Relaxed crystal structures

MgHg2Cd2Se5 (I-4m2), relaxed in r2SCAN+rVV10:
{"group": "I-4m2", "cell": {"a": 4.307, "c": 30.334}, "sites": [["Mg", "2a", 0, 0, 0], ["Hg", "4e", 0, 0, 0.1987], ["Cd", "4e", 0, 0, 0.403], ["Se", "2c", 0, 0.5, 0.25], ["Se", "4f", 0, 0.5, 0.0463], ["Se", "4f", 0, 0.5, 0.6473]]}

MgHg2Cd2Se5 (C2), relaxed in r2SCAN+rVV10:
{"group": "C2", "cell": {"a": 13.56, "b": 6.083, "c": 9.599, "beta": 134.76}, "sites": [["Mg", "2a", 0, 0, 0], ["Cd", "4c", 0.7986, 0.0007, 0.3988], ["Hg", "4c", 0.4006, 0.0024, 0.1978], ["Se", "4c", 0.1956, 0.2443, 0.1004], ["Se", "4c", 0.5994, 0.2609, 0.2943], ["Se", "2b", 0, 0.2494, 0.5]]}

Ag2HgSnSeS3 (P1), relaxed in r2SCAN+rVV10:
{"group": "P1", "cell": {"a": 6.038, "b": 5.775, "c": 7.049, "alpha": 66.17, "beta": 64.24, "gamma": 90.02}, "sites": [["Ag", "1a", 0, 0, 0], ["Ag", "1a", 0.8243, 0.1708, 0.4296], ["Hg", "1a", 0.2296, 0.6718, 0.5036], ["Sn", "1a", 0.515, 0.4777, -0.0214], ["Se", "1a", 0.4367, 0.3351, 0.711], ["S", "1a", 0.8801, 0.8305, 0.7535], ["S", "1a", 0.1419, 0.5928, 0.2107], ["S", "1a", 0.5947, 0.0978, 0.2343]]}
